Relaxed structures: Rb2NbBr2I4

In Rb2NbBr2I4, one I atom in 16 (3-fold site) was replaced by Cl, Se or Te. All runs used one cell of 36 atoms, in which the atoms and the lattice relaxed.

Rb2NbBr2I4 (C2/m), relaxed in HISS:
{"group": "C2/m", "cell": {"a": 10.542, "b": 11.725, "c": 7.78, "beta": 132.29}, "sites": [["Br", "4i", 0.2047, 0, 0.4358], ["I", "4h", 0, 0.2396, 0.5], ["I", "4i", 0.2224, 0.5, 0.0185], ["Nb", "2c", 0, 0, 0.5], ["Rb", "4g", 0, 0.2295, 0]]}

Cl substituting for I (3-fold site) in Rb2NbBr2I4 (C2/m), 1 in 16, relaxed in r2SCAN:
36
Lattice="-0.0201 0 -11.4143 0 -11.7462 0 -10.484 -5.8731 -5.7014" pbc="T T T"
I -7.872 -14.574 -14.253
I -7.872 -8.918 -14.253
Nb -7.874 -11.746 -14.248
Br -5.156 -5.873 -13.889
Br -10.381 -11.746 -13.819
I -7.393 -11.746 -11.481
I -2.206 -5.873 -11.514
Rb -0.033 -9.097 -11.406
Rb -5.236 -8.543 -11.41
I -8.268 -5.873 -11.358
Rb -5.236 -3.203 -11.41
Rb -0.033 -2.649 -11.406
I -3.046 -11.746 -11.251
Br -0.089 -11.746 -8.895
Br -5.358 -5.873 -8.939
I -7.88 -14.789 -8.56
I -7.88 -8.703 -8.56
Nb -7.877 -5.873 -8.564
I -2.621 -8.922 -8.483
I -2.621 -2.824 -8.483
Nb -2.602 -11.746 -8.447
Br -10.41 -5.873 -8.238
Br -5.128 -11.746 -8.062
Cl -2.195 -11.746 -6.075
I -7.489 -5.873 -5.779
Rb -5.283 -14.436 -5.691
Rb -5.283 -9.056 -5.691
Rb -0.036 -8.667 -5.7
I -3.086 -5.873 -5.658
Rb -0.036 -3.079 -5.7
I -8.328 -11.746 -5.612
Br -5.332 -11.746 -3.287
Br -0.113 -5.873 -3.298
I -2.625 -8.716 -2.891
Nb -2.622 -5.873 -2.893
I -2.625 -3.03 -2.891

Cl substituting for I (3-fold site) in Rb2NbBr2I4 (C2/m), 1 in 16, relaxed in PBEsol:
36
Lattice="-0.0035 0 -11.1553 0 -11.4448 0 -10.3137 -5.7224 -5.557" pbc="T T T"
I -7.739 -14.239 -13.918
Nb -7.743 -11.445 -13.91
I -7.739 -8.651 -13.918
Br -5.083 -5.722 -13.585
Br -10.243 -11.445 -13.511
I -7.281 -11.445 -11.173
Rb -0.016 -8.875 -11.152
I -2.151 -5.722 -11.216
Rb -0.016 -2.57 -11.152
Rb -5.139 -8.32 -11.147
I -8.093 -5.722 -11.118
Rb -5.139 -3.125 -11.147
I -2.98 -11.445 -11.039
Br -0.058 -11.445 -8.662
Br -5.216 -5.722 -8.703
Nb -7.726 -5.722 -8.354
I -7.736 -14.372 -8.35
Nb -2.568 -11.445 -8.263
I -2.579 -8.652 -8.303
I -7.736 -8.517 -8.35
I -2.579 -2.793 -8.303
Br -10.256 -5.722 -8.053
Br -5.085 -11.445 -7.918
Cl -2.203 -11.445 -5.901
Rb -0.03 -8.444 -5.569
I -7.358 -5.722 -5.598
I -3.013 -5.722 -5.555
Rb -0.03 -3.001 -5.569
Rb -5.182 -14.051 -5.548
I -8.185 -11.445 -5.506
Rb -5.182 -8.839 -5.548
Br -5.222 -11.445 -3.173
Br -0.066 -5.722 -3.204
I -2.574 -8.528 -2.814
Nb -2.57 -5.722 -2.819
I -2.574 -2.916 -2.814

Se substituting for I (3-fold site) in Rb2NbBr2I4 (C2/m), 1 in 16, relaxed in r2SCAN:
36
Lattice="-0.0259 0 -11.5129 0 -11.7281 0 -10.4457 -5.8641 -5.7565" pbc="T T T"
I -7.857 -14.554 -14.409
Nb -7.872 -11.728 -14.419
I -7.857 -8.902 -14.409
Br -10.384 -11.728 -14.005
Br -5.154 -5.864 -14.008
I -2.195 -5.864 -11.66
I -7.437 -11.728 -11.636
Rb -10.438 -14.429 -11.534
Rb -0.108 -9.172 -11.503
Rb -10.438 -9.027 -11.534
Rb -5.161 -8.642 -11.515
I -8.257 -5.864 -11.455
Rb -5.161 -3.087 -11.515
Rb -0.108 -2.556 -11.503
I -2.984 -11.728 -11.326
Br -5.333 -5.864 -9.05
Br -0.081 -11.728 -8.914
I -7.847 -14.764 -8.658
I -7.847 -8.693 -8.658
Nb -7.848 -5.864 -8.673
I -2.608 -8.914 -8.542
I -2.608 -2.814 -8.542
Br -10.365 -5.864 -8.334
Br -5.103 -11.728 -8.16
Nb -2.533 -11.728 -8.185
Se -2.181 -11.728 -5.901
I -7.459 -5.864 -5.876
Rb -5.286 -14.39 -5.772
Rb -5.286 -9.067 -5.772
I -8.32 -11.728 -5.676
I -3.101 -5.864 -5.704
Br -5.328 -11.728 -3.318
Br -0.117 -5.864 -3.343
I -2.613 -8.7 -2.956
I -2.613 -3.028 -2.956
Nb -2.63 -5.864 -2.941

Se substituting for I (3-fold site) in Rb2NbBr2I4 (C2/m), 1 in 16, relaxed in PBEsol:
36
Lattice="-0.0051 0 -11.2384 0 -11.4309 0 -10.2649 -5.7155 -5.6007" pbc="T T T"
I -7.709 -14.224 -14.05
Nb -7.728 -11.431 -14.056
I -7.709 -8.638 -14.05
Br -10.232 -11.431 -13.678
Br -5.073 -5.715 -13.674
I -7.312 -11.431 -11.306
I -2.127 -5.715 -11.348
Rb -10.266 -14.077 -11.248
Rb -0.079 -8.941 -11.228
Rb -10.266 -8.785 -11.248
Rb -5.064 -8.406 -11.24
I -8.092 -5.715 -11.2
Rb -5.064 -3.025 -11.24
Rb -0.079 -2.49 -11.228
I -2.915 -11.431 -11.064
Br -5.186 -5.715 -8.815
Br -0.041 -11.431 -8.684
I -7.696 -14.353 -8.431
I -2.561 -8.647 -8.351
I -7.696 -8.509 -8.431
Nb -7.69 -5.715 -8.447
I -2.561 -2.784 -8.351
Br -10.203 -5.715 -8.127
Br -5.048 -11.431 -7.991
Nb -2.492 -11.431 -7.993
Se -2.159 -11.431 -5.699
I -7.304 -5.715 -5.685
Rb -5.169 -13.999 -5.62
I -8.168 -11.431 -5.562
Rb -5.169 -8.862 -5.62
I -3.038 -5.715 -5.598
Br -0.067 -5.715 -3.251
Br -5.207 -11.431 -3.197
I -2.56 -8.517 -2.883
Nb -2.573 -5.715 -2.868
I -2.56 -2.914 -2.883

Te substituting for I (3-fold site) in Rb2NbBr2I4 (C2/m), 1 in 16, relaxed in r2SCAN:
36
Lattice="-0.0295 0 -11.5427 0 -11.7671 0 -10.4487 -5.8835 -5.7747" pbc="T T T"
I -7.863 -14.597 -14.456
Nb -7.875 -11.767 -14.473
I -7.863 -8.937 -14.456
Br -10.393 -11.767 -14.08
Br -5.164 -5.884 -14.046
I -7.459 -11.767 -11.679
I -2.208 -5.884 -11.687
Rb -10.422 -14.385 -11.583
Rb -10.422 -9.15 -11.583
Rb -0.103 -9.188 -11.526
Rb -5.173 -8.666 -11.548
I -8.315 -5.884 -11.469
Rb -5.173 -3.101 -11.548
Rb -0.103 -2.579 -11.526
I -2.997 -11.767 -11.366
Br -5.342 -5.884 -9.096
Br -0.092 -11.767 -8.972
I -7.854 -14.82 -8.687
I -7.854 -8.714 -8.687
Nb -7.855 -5.884 -8.697
I -2.618 -8.946 -8.593
I -2.618 -2.821 -8.593
Nb -2.547 -11.767 -8.256
Br -10.359 -5.884 -8.29
Br -5.114 -11.767 -8.222
I -7.427 -5.884 -5.9
Rb -5.291 -14.441 -5.805
Rb -5.291 -9.093 -5.805
I -8.298 -11.767 -5.702
Te -2.156 -11.767 -5.746
I -3.081 -5.884 -5.712
Br -5.33 -11.767 -3.312
Br -0.115 -5.884 -3.323
I -2.613 -8.716 -2.948
Nb -2.634 -5.884 -2.94
I -2.613 -3.051 -2.948

Te substituting for I (3-fold site) in Rb2NbBr2I4 (C2/m), 1 in 16, relaxed in PBEsol:
36
Lattice="-0.0051 0 -11.2538 0 -11.4837 0 -10.2598 -5.7418 -5.6086" pbc="T T T"
I -7.698 -14.28 -14.078
Nb -7.713 -11.484 -14.098
I -7.698 -8.687 -14.078
Br -10.225 -11.484 -13.733
Br -5.079 -5.742 -13.689
I -2.133 -5.742 -11.36
Rb -10.24 -14.037 -11.284
I -7.31 -11.484 -11.339
Rb -10.24 -8.93 -11.284
Rb -5.067 -8.44 -11.251
Rb -5.067 -3.044 -11.251
Rb -0.072 -8.963 -11.229
I -8.188 -5.742 -11.195
Rb -0.072 -2.52 -11.229
I -2.925 -11.484 -11.079
Br -5.204 -5.742 -8.857
Br -0.038 -11.484 -8.731
I -7.704 -14.43 -8.452
I -7.704 -8.537 -8.452
Nb -7.708 -5.742 -8.459
I -2.562 -8.692 -8.381
I -2.562 -2.792 -8.381
Br -10.2 -5.742 -8.055
Br -5.044 -11.484 -8.016
Nb -2.489 -11.484 -8.047
I -7.267 -5.742 -5.699
Rb -5.171 -14.073 -5.647
I -8.147 -11.484 -5.586
Rb -5.171 -8.894 -5.647
I -3.027 -5.742 -5.603
Te -2.096 -11.484 -5.533
Br -5.195 -11.484 -3.205
Br -0.066 -5.742 -3.233
I -2.559 -8.54 -2.874
Nb -2.578 -5.742 -2.866
I -2.559 -2.944 -2.874

Te substituting for I (3-fold site) in Rb2NbBr2I4 (C2/m), 1 in 16, relaxed in HISS:
36
Lattice="-0.0604 0 -11.5045 0 -11.7445 0 -10.5933 -5.8722 -5.7832" pbc="T T T"
Nb -8.01 -11.744 -14.469
I -8.003 -14.554 -14.443
I -8.003 -8.935 -14.443
Br -10.507 -11.744 -14.071
Br -5.219 -5.872 -14.013
I -7.596 -11.744 -11.687
I -2.287 -5.872 -11.67
Rb -10.549 -14.342 -11.569
Rb -10.549 -9.147 -11.569
Rb -0.15 -9.137 -11.496
Rb -5.252 -8.696 -11.536
Rb -5.252 -3.048 -11.536
Rb -0.15 -2.608 -11.496
I -8.464 -5.872 -11.445
I -3.032 -11.744 -11.263
Br -5.499 -5.872 -9.096
Br -0.154 -11.744 -8.915
I -7.977 -14.809 -8.688
I -7.977 -8.68 -8.688
Nb -7.989 -5.872 -8.697
I -2.657 -8.949 -8.541
I -2.657 -2.795 -8.541
Br -10.473 -5.872 -8.285
Br -5.127 -11.744 -8.159
Nb -2.581 -11.744 -8.193
I -7.572 -5.872 -5.922
Rb -5.396 -14.474 -5.795
Rb -5.396 -9.015 -5.795
I -8.397 -11.744 -5.712
Te -2.198 -11.744 -5.727
I -3.126 -5.872 -5.699
Br -5.454 -11.744 -3.336
Br -0.179 -5.872 -3.321
I -2.656 -8.689 -2.96
I -2.656 -3.056 -2.96
Nb -2.682 -5.872 -2.944
